Tetragonal Mo3Ru4Ti from first principles

This crystal was derived from Nb3Ru4Cu (I4/mmm; itself a constructed crystal) by replacing Cu by Ti, then replacing Nb by Mo.

The DFT code relaxed the cell in r2SCAN, with the DFT code's soft PAW datasets, plane waves to 500 eV, Gaussian smearing of 0.1 eV. A copy was also relaxed with the hybrid HSE06 and PBEsol.

Computing times, on virtual CPUs of a shared AMD EPYC server
Method | k-points | One run
r2SCAN | 9×9×9 | 74 s on 1 CPU
PBEsol | 9×9×9 | 49 s on 1 CPU
r2SCAN+rVV10+SOC | 9×9×9 | 64 s on 2 CPUs
HSE06 | 7×7×7 | 30 s on 6 CPUs
One run is the wall time to compute the 8-atom cell from scratch, at fixed geometry with those k-points, plus any analysis of its bands, orbitals and charges, which differs between methods.

A machine-learned potential finds that this structure, once disturbed, distorts and gains at least 36 meV per atom. HSE06 tends to make a metal's bands too wide and its moments too large, so a GGA is often nearer to measurement. The density of states is a broadened average over interpolated bands, and can be 20% or more from the value at the Fermi level itself.

Property | Method and value
Formation energy (eV/atom) | r2SCAN gives −0.036, HSE06 gives −0.079, PBEsol gives −0.017
Volume per atom (Å³) | r2SCAN gives 14.69, HSE06 gives 14.51, PBEsol gives 14.38
Bulk modulus (GPa) | r2SCAN gives 267, HSE06 gives 281, PBEsol gives 274
Density of states at E_F (states/eV per atom) | r2SCAN gives 0.75, HSE06 gives 0.34, PBEsol gives 1.07

It has no band gap in r2SCAN, and the states at the Fermi level are mainly Ru d and Mo d. It has none in HSE06 either.

At 0 K, PBEsol finds no imaginary vibration at the zone centre, though the machine-learned potential PET-OMat-S finds it unstable, with imaginary vibration in a supercell of 32 atoms (down to 86i cm⁻¹).

The crystal is tetragonal (I4/mmm). Its primitive cell in extended XYZ format, in Å:
8
Lattice="0 -4.1194 0 -4.1194 0 0 2.0597 -2.0597 -6.9249" pbc="T T T"
Ti -2.06 -2.06 0
Mo 0 0 0
Mo -2.06 -2.06 -3.42
Mo 0 -4.119 -3.505
Ru -2.06 -4.119 -5.333
Ru 0 -2.06 -1.591
Ru 0 -2.06 -5.333
Ru -2.06 -4.119 -1.591